Relaxed surfaces of Co14Al (P42/mnm)

Miller indices refer to the conventional cell with roughly a = 8.6 Å, c = 4.5 Å. A slab's termination, or an adsorbate's site, needn't be the most stable one. Unless it was free, the lattice is the bulk crystal's, which may come from another functional.

A (001) slab (6 Al and 84 Co atoms, net moment 151.7 μB), relaxed in r2SCAN:
90
Lattice="8.5545 0 0 0 8.5545 0 0 0 27.584" pbc="T T F"
Co 1.891 1.838 7.151
Co 5.629 2.886 7.16
Al 8.538 8.533 7.745
Co 8.009 2.295 8.084
Co 6.237 0.627 8.221
Co 2.303 8.043 8.242
Co 3.98 1.21 8.273
Co 3.472 3.451 8.341
Co 1.158 3.929 8.35
Co 7.389 4.513 8.323
Co 0.577 6.224 8.271
Co 5.144 5.134 8.382
Co 4.584 7.437 8.392
Co 2.813 5.766 9.009
Co 6.951 6.935 8.989
Co 1.476 1.523 9.29
Co 5.891 2.722 9.336
Co 7.742 0.812 10.333
Co 0.832 7.715 10.33
Co 5.444 0.317 10.423
Co 8.232 3.09 10.427
Co 0.329 5.404 10.398
Co 3.131 8.235 10.419
Co 3.704 1.966 10.493
Co 2.002 3.675 10.472
Al 4.283 4.269 10.512
Co 6.582 4.863 10.489
Co 4.874 6.556 10.475
Co 2.655 5.881 11.411
Co 7.05 7.015 11.367
Co 1.587 1.546 11.554
Co 5.834 2.698 11.609
Co 0.577 6.259 12.62
Co 4.587 7.398 12.644
Al 0.008 8.541 12.616
Co 6.28 0.559 12.656
Co 3.977 1.127 12.737
Co 7.988 2.272 12.688
Co 3.431 3.413 12.723
Co 1.142 3.958 12.672
Co 7.412 4.563 12.69
Co 5.114 5.097 12.725
Co 2.294 7.96 12.664
Co 2.725 5.824 13.724
Co 6.95 6.944 13.695
Co 1.552 1.547 13.86
Co 5.881 2.667 13.889
Co 0.301 5.404 14.847
Co 5.42 0.285 14.894
Co 7.717 0.82 14.859
Co 8.244 3.12 14.94
Co 1.984 3.683 14.92
Co 6.552 4.836 14.928
Co 4.844 6.549 14.896
Co 0.846 7.69 14.861
Co 3.135 8.236 14.912
Co 3.7 1.982 14.964
Al 4.27 4.263 14.968
Co 2.69 5.824 16.03
Co 6.998 6.975 15.975
Co 1.622 1.603 16.173
Co 5.782 2.738 16.217
Co 6.25 0.586 17.095
Co 7.958 2.279 17.109
Co 0.574 6.243 17.091
Co 2.275 7.952 17.112
Al 8.549 8.546 17.072
Co 3.949 1.127 17.185
Co 1.146 3.958 17.165
Co 7.388 4.594 17.161
Co 4.6 7.368 17.157
Co 3.445 3.437 17.254
Co 5.09 5.089 17.251
Co 6.94 6.999 18.248
Co 2.802 5.801 18.294
Co 1.464 1.489 18.575
Co 5.881 2.657 18.595
Co 7.688 0.857 19.202
Co 8.247 3.159 19.192
Co 0.806 7.728 19.243
Co 3.119 8.207 19.234
Co 5.443 0.235 19.261
Co 3.7 1.947 19.313
Co 1.974 3.766 19.342
Co 0.297 5.487 19.311
Co 6.594 4.904 19.363
Co 4.823 6.573 19.5
Al 4.293 4.256 19.839
Co 2.386 6.115 20.433
Co 7.203 7.164 20.424

A (001) slab (6 Al and 84 Co atoms, net moment 151.8 μB), relaxed in r2SCAN with the first 30 atoms held:
90
Lattice="8.5545 0 0 0 8.5545 0 0 0 26.4505" pbc="T T F"
Co 5.425 0.309 11.529
Co 7.713 0.841 11.529
Co 3.7 1.984 11.529
Co 8.246 3.129 11.529
Co 1.984 3.7 11.529
Al 4.277 4.277 11.529
Co 6.57 4.854 11.529
Co 0.309 5.425 11.529
Co 4.854 6.57 11.529
Co 0.841 7.713 11.529
Co 3.129 8.246 11.529
Co 1.571 1.571 12.655
Co 5.848 2.707 12.662
Co 2.707 5.848 12.662
Co 6.984 6.984 12.655
Al 0 0 13.788
Co 6.261 0.577 13.788
Co 3.969 1.148 13.788
Co 7.978 2.293 13.788
Co 3.436 3.436 13.788
Co 1.148 3.969 13.788
Co 7.407 4.586 13.788
Co 5.118 5.118 13.788
Co 0.577 6.261 13.788
Co 4.586 7.407 13.788
Co 2.293 7.978 13.788
Co 1.571 1.571 14.922
Co 5.848 2.707 14.914
Co 2.707 5.848 14.914
Co 6.984 6.984 14.922
Al 4.277 4.277 6.734
Co 5.427 0.313 7.248
Co 3.697 1.965 7.18
Co 8.242 3.127 7.248
Co 1.965 3.697 7.18
Co 6.589 4.858 7.18
Co 0.313 5.427 7.248
Co 4.858 6.589 7.18
Co 3.127 8.242 7.248
Co 7.682 0.873 7.276
Co 0.873 7.682 7.276
Co 1.462 1.462 7.906
Co 5.867 2.688 7.937
Co 2.688 5.867 7.937
Co 7.093 7.093 7.906
Co 3.457 3.457 9.243
Co 5.097 5.097 9.243
Co 6.262 0.597 9.348
Co 3.952 1.151 9.305
Co 7.957 2.293 9.348
Co 1.151 3.952 9.305
Co 7.403 4.602 9.305
Co 0.597 6.262 9.348
Co 4.602 7.403 9.305
Co 2.293 7.957 9.348
Al 0 0 9.355
Co 1.603 1.603 10.321
Co 5.807 2.747 10.308
Co 2.747 5.807 10.308
Co 6.952 6.952 10.321
Co 3.684 1.975 16.017
Co 1.975 3.684 16.017
Al 4.277 4.277 16.008
Co 6.579 4.87 16.017
Co 4.87 6.579 16.017
Co 5.437 0.324 16.07
Co 7.729 0.826 16.11
Co 8.231 3.117 16.07
Co 0.324 5.437 16.07
Co 0.826 7.729 16.11
Co 3.117 8.231 16.07
Co 1.483 1.483 17.203
Co 5.882 2.672 17.175
Co 2.672 5.882 17.175
Co 7.072 7.072 17.203
Co 4.001 1.179 18.217
Co 3.439 3.439 18.196
Co 1.179 4.001 18.217
Co 7.375 4.554 18.217
Co 5.116 5.116 18.196
Co 4.554 7.375 18.217
Co 6.239 0.545 18.365
Co 8.01 2.315 18.365
Co 0.545 6.239 18.365
Co 2.315 8.01 18.365
Al 0 0 18.889
Co 1.865 1.865 19.337
Co 5.64 2.915 19.344
Co 2.915 5.64 19.344
Co 6.689 6.689 19.337

A (110) slab (4 Al and 56 Co atoms, net moment 102.3 μB), relaxed in r2SCAN with the first 22 atoms held:
60
Lattice="4.5188 0 0 0 12.0979 0 0 0 24.9284" pbc="T T F"
Co 0 4.054 10.628
Co 0 8.044 10.628
Co 1.133 0 10.838
Co 3.385 0 10.838
Co 2.259 4.835 11.029
Co 2.259 7.262 11.029
Co 2.259 2.431 11.064
Co 2.259 9.667 11.064
Co 0 2.03 11.845
Co 0 10.068 11.845
Co 0 6.049 11.869
Al 0 0 13.059
Co 2.259 1.189 13.059
Co 1.126 3.828 13.059
Co 3.393 3.828 13.059
Al 2.259 6.049 13.059
Co 1.126 8.27 13.059
Co 3.393 8.27 13.059
Co 2.259 10.908 13.059
Co 0 6.049 14.248
Co 0 2.03 14.272
Co 0 10.068 14.272
Al 0 6.049 6.692
Al 2.259 0 6.777
Co 2.259 4.857 7.115
Co 2.259 7.241 7.115
Co 1.131 2.271 7.248
Co 3.388 2.271 7.248
Co 1.131 9.827 7.248
Co 3.388 9.827 7.248
Co 0 0 8.084
Co 0 4.109 8.145
Co 0 7.989 8.145
Co 2.259 1.163 9.002
Co 2.259 3.643 9.032
Co 2.259 8.455 9.032
Co 2.259 10.935 9.002
Co 1.137 6.049 9.168
Co 3.382 6.049 9.168
Co 0 1.983 9.464
Co 0 10.115 9.464
Co 2.259 2.404 15.12
Co 2.259 4.822 15.058
Co 2.259 7.276 15.058
Co 2.259 9.694 15.12
Co 1.14 0 15.336
Co 3.379 0 15.336
Co 0 4.071 15.484
Co 0 8.027 15.484
Co 0 2.068 16.661
Co 0 10.03 16.661
Co 1.128 6.049 16.829
Co 3.391 6.049 16.829
Co 2.259 3.69 17.104
Co 2.259 8.408 17.104
Co 2.259 1.203 17.197
Co 2.259 10.895 17.197
Co 0 0 17.531
Co 0 4.131 17.803
Co 0 7.967 17.803

A (100) slab (4 Al and 56 Co atoms, net moment 101.6 μB), relaxed in r2SCAN with the first 30 atoms held:
60
Lattice="4.5188 0 0 0 8.5545 0 0 0 30.8205" pbc="T T F"
Al 0 0 11.287
Co 2.259 3.129 11.596
Co 0 2.293 11.864
Co 2.259 0.841 12.128
Co 0 4.586 12.435
Co 1.133 6.984 12.858
Co 3.385 6.984 12.858
Co 2.259 4.854 13.271
Co 0 0.577 13.58
Co 1.126 2.707 13.994
Co 3.393 2.707 13.994
Co 2.259 0.309 14.417
Co 0 5.118 14.723
Co 2.259 6.57 14.988
Co 0 7.407 15.256
Al 2.259 4.277 15.564
Co 0 1.148 15.873
Co 2.259 1.984 16.141
Co 0 3.436 16.406
Co 2.259 8.246 16.712
Co 1.126 5.848 17.135
Co 3.393 5.848 17.135
Co 0 7.978 17.549
Co 2.259 3.7 17.858
Co 1.133 1.571 18.271
Co 3.385 1.571 18.271
Co 0 3.969 18.694
Co 2.259 7.713 19.001
Co 0 6.261 19.265
Co 2.259 5.425 19.533
Al 2.259 4.431 6.934
Co 0 1.23 7.566
Co 2.259 2.088 7.612
Co 0 3.629 7.874
Co 2.259 8.353 8.206
Co 1.139 5.861 8.68
Co 3.38 5.861 8.68
Co 0 7.941 8.914
Co 2.259 3.724 9.259
Co 1.137 1.576 9.722
Co 3.382 1.576 9.722
Co 0 3.966 10.151
Co 2.259 7.724 10.42
Co 0 6.264 10.733
Co 2.259 5.442 11.021
Al 0 8.545 19.866
Co 2.259 3.145 20.133
Co 0 2.286 20.38
Co 2.259 0.844 20.685
Co 0 4.588 20.95
Co 1.137 6.975 21.429
Co 3.382 6.975 21.429
Co 2.259 4.802 22.035
Co 0 0.638 22.205
Co 1.136 2.734 22.395
Co 3.382 2.734 22.395
Co 2.259 0.233 22.901
Co 0 5.183 23.092
Co 2.259 6.54 23.532
Co 0 7.428 23.62

A (101) slab (6 Al and 84 Co atoms, net moment 152.2 μB), relaxed in r2SCAN with the first 30 atoms held:
90
Lattice="8.5545 0 0 0 9.6747 0 0 0 25.473" pbc="T T F"
Co 0.841 3.91 11.006
Co 3.436 8.747 11.006
Co 1.571 1.251 11.136
Co 2.707 6.089 11.136
Co 3.129 3.439 11.254
Co 1.148 8.276 11.254
Co 5.425 2.893 11.543
Co 7.407 7.73 11.543
Co 5.848 0.243 11.66
Co 6.984 5.081 11.66
Co 7.713 2.422 11.791
Co 5.118 7.26 11.791
Co 3.7 1.412 12.325
Co 0.577 6.249 12.325
Co 8.246 0.399 12.86
Co 4.586 5.236 12.86
Co 1.571 2.303 13.128
Co 2.293 4.731 13.127
Co 2.707 7.14 13.128
Co 1.984 9.569 13.127
Al 0 4.221 13.396
Al 4.277 9.059 13.396
Co 5.848 1.302 13.665
Co 6.261 3.711 13.666
Co 6.984 6.139 13.665
Co 6.57 8.548 13.666
Co 3.969 3.206 13.932
Co 0.309 8.044 13.932
Co 7.978 2.194 14.467
Co 4.854 7.031 14.467
Co 0.782 1.916 7.193
Co 2.823 3.882 7.153
Co 3.496 6.753 7.193
Co 1.454 8.72 7.153
Co 3.087 1.382 7.46
Co 1.19 6.219 7.46
Co 6.93 2.903 7.593
Co 5.902 7.741 7.593
Co 5.408 0.887 7.745
Co 7.424 5.724 7.745
Co 7.694 0.352 7.978
Co 5.138 5.189 7.978
Co 0.551 4.119 8.175
Co 3.727 8.956 8.175
Co 4.62 3.107 8.757
Co 8.212 7.945 8.757
Co 1.565 0.233 9.062
Co 2.712 5.071 9.062
Co 2.293 2.69 9.176
Co 1.984 7.528 9.176
Al 8.537 2.16 9.438
Al 4.295 6.998 9.438
Co 6.973 4.053 9.583
Co 5.859 8.89 9.583
Co 6.259 1.63 9.755
Co 6.573 6.467 9.755
Co 3.942 1.079 9.926
Co 0.335 5.916 9.926
Co 7.997 0.08 10.487
Co 4.835 4.918 10.487
Co 3.434 1.173 15.005
Co 0.843 6.01 15.005
Co 1.54 3.406 15.165
Co 2.737 8.243 15.165
Co 1.155 0.676 15.257
Co 3.122 5.514 15.257
Co 7.394 0.137 15.535
Co 5.438 4.974 15.535
Co 5.771 2.284 15.699
Co 7.061 7.122 15.699
Co 7.742 4.579 15.807
Co 5.09 9.417 15.807
Co 3.662 3.389 16.272
Co 0.616 8.226 16.272
Co 8.227 2.448 16.761
Co 4.604 7.285 16.761
Co 1.906 2.002 17.088
Co 2.371 6.84 17.088
Co 1.558 4.55 17.176
Co 2.719 9.387 17.176
Co 5.936 3.586 17.552
Co 6.896 8.423 17.552
Co 0.295 0.297 17.66
Co 6.552 1.065 17.66
Co 3.982 5.135 17.66
Co 6.279 5.902 17.66
Al 4.216 1.639 17.808
Al 0.061 6.477 17.808
Co 8.045 4.119 18.299
Co 4.786 8.956 18.299

A (210) slab (6 Al and 84 Co atoms, net moment 153.3 μB), relaxed in r2SCAN with the first 34 atoms held:
90
Lattice="4.5188 0 0 0 19.1284 0 0 0 26.3192" pbc="T T F"
Co 1.133 16.005 11.344
Co 3.385 16.005 11.344
Co 0 5.367 11.418
Al 2.259 9.564 11.538
Co 1.133 3.123 11.732
Co 3.385 3.123 11.732
Co 0 13.761 11.658
Co 1.126 11.671 12.24
Co 3.393 11.671 12.24
Co 2.259 5.501 12.286
Co 2.259 18.24 12.327
Co 0 0.789 12.427
Co 0 9.188 12.667
Co 0 17.612 12.941
Co 2.259 1.403 13.055
Co 2.259 7.771 13.08
Co 2.259 14.174 13.075
Co 0 6.903 13.214
Al 0 15.303 13.451
Co 0 4.574 13.688
Co 2.259 3.706 13.822
Co 2.259 10.074 13.847
Co 2.259 16.431 13.827
Co 0 12.994 13.96
Co 0 2.289 14.235
Co 0 10.688 14.475
Co 2.259 5.976 14.616
Co 2.259 12.366 14.574
Co 1.126 18.934 14.661
Co 3.393 18.934 14.661
Co 1.133 8.354 15.169
Co 3.385 8.354 15.169
Co 0 16.844 15.244
Al 2.259 1.913 15.364
Co 1.118 15.098 7.266
Co 3.401 15.098 7.266
Al 2.259 17.355 7.489
Co 0 12.965 7.574
Co 1.112 10.833 8.114
Co 3.407 10.833 8.114
Co 2.259 13.09 8.328
Co 1.131 0.201 8.669
Co 3.388 0.201 8.669
Co 2.259 6.863 8.678
Co 0 8.472 8.682
Co 0 16.922 8.739
Co 0 6.199 9.171
Co 2.259 9.072 9.174
Co 2.259 15.508 9.242
Al 0 3.836 9.342
Co 2.259 2.677 9.435
Co 0 14.586 9.398
Co 0 12.276 9.842
Co 2.259 4.973 10.005
Co 2.259 17.714 9.964
Co 0 1.611 10.144
Co 2.259 11.422 10.064
Co 0 9.962 10.436
Co 2.259 13.684 10.737
Co 0 18.312 10.681
Co 2.259 0.887 10.799
Co 1.126 7.488 10.859
Co 3.393 7.488 10.859
Co 0 6.165 15.54
Co 1.141 14.575 15.596
Co 3.377 14.575 15.596
Co 1.126 4.002 16.058
Co 3.393 4.002 16.058
Co 2.259 10.668 16.148
Co 2.259 16.908 16.143
Co 0 12.253 16.207
Co 0 1.546 16.467
Co 0 9.944 16.746
Co 2.259 0.073 16.822
Co 2.259 6.44 16.896
Co 2.259 12.898 16.991
Co 0 18.382 17.036
Co 2.259 8.706 17.295
Co 0 16.087 17.481
Al 0 7.662 17.576
Co 2.259 2.414 17.725
Co 0 5.277 17.762
Co 0 13.87 17.751
Co 2.259 15.144 17.767
Co 0 3 18.242
Co 2.259 4.594 18.269
Co 2.259 17.494 18.457
Co 1.114 0.638 18.785
Co 3.405 0.638 18.785
Co 0 17.614 19.247

A (111) slab (6 Al and 84 Co atoms, net moment 152.8 μB), relaxed in r2SCAN with the first 36 atoms held:
90
Lattice="9.6747 0 0 2.1106 9.4416 0 0 0 24.5253" pbc="T T F"
Co 4.594 3.681 10.203
Co 4.438 1 10.275
Co 1.944 4.113 10.275
Al 0.616 0.494 10.63
Co 7.252 4.286 10.63
Co 5.765 6.143 10.63
Co 11.073 6.315 10.985
Co 8.579 9.429 10.985
Co 8.423 6.748 11.057
Co 8.373 1.803 11.538
Co 3.586 7.778 11.538
Co 5.964 2.177 11.714
Co 3.426 5.345 11.714
Co 10.602 8.494 11.728
Co 2.644 0.563 11.845
Co 1.126 2.457 11.845
Co 9.276 4.316 11.824
Co 6.236 8.111 11.824
Co 3.535 2.832 12.019
Al 5.453 4.369 12.44
Co 7.372 5.906 12.861
Co 9.781 6.281 13.036
Co 8.263 8.175 13.036
Co 4.671 0.627 13.057
Co 1.631 4.422 13.057
Co 0.304 0.244 13.152
Co 7.481 3.393 13.167
Co 4.943 6.561 13.167
Co 7.321 0.96 13.342
Co 2.534 6.935 13.342
Co 2.483 1.99 13.823
Co 9.508 2.422 13.895
Co 4.438 8.751 13.895
Co 5.142 2.595 14.25
Co 3.654 4.452 14.25
Al 10.291 8.244 14.25
Al 2.578 2.066 6.962
Co 9.308 5.877 7.291
Co 7.766 7.802 7.291
Co 10.628 8.515 7.443
Co 8.487 1.64 7.605
Co 3.452 7.924 7.605
Co 3.705 0.055 7.852
Co 0.862 3.604 7.852
Co 8.027 3.863 8.042
Co 5.521 6.991 8.042
Co 6.26 0.325 8.237
Co 0.885 0.709 8.196
Co 4.728 2.221 8.228
Co 3.199 4.129 8.228
Co 1.682 6.038 8.237
Co 5.687 4.556 8.42
Al 7.524 6.028 8.856
Co 9.466 7.583 9.172
Co 6.761 2.326 9.431
Co 3.745 6.091 9.431
Co 8.24 0.386 9.475
Co 2.413 1.933 9.538
Co 2.174 7.957 9.475
Co 9.427 2.646 9.638
Co 9.572 5.049 9.564
Co 7.016 8.239 9.564
Co 4.639 8.622 9.638
Co 8.986 4.606 14.664
Co 6.293 5.042 14.72
Co 6.455 7.765 14.664
Co 6.255 0.106 15.189
Co 1.468 6.082 15.189
Co 3.869 0.595 15.326
Co 1.425 3.646 15.326
Co 8.713 0.787 15.409
Co 7.227 2.648 15.422
Co 4.161 6.475 15.422
Co 8.441 6.763 15.437
Co 2.668 8.331 15.409
Co 1.378 1.104 15.598
Co 5.074 4.065 16.368
Al 3.081 2.469 16.631
Co 9.372 2.713 16.607
Co 4.692 8.554 16.607
Co 5.417 1.771 16.671
Co 7.623 4.559 16.669
Co 2.91 4.9 16.671
Co 6.112 6.445 16.669
Co 9.995 8.008 16.66
Co 9.905 5.322 16.902
Co 7.355 8.506 16.902
Co 7.435 0.831 17.261
Co 2.433 7.075 17.261
Co 0.176 0.141 17.372
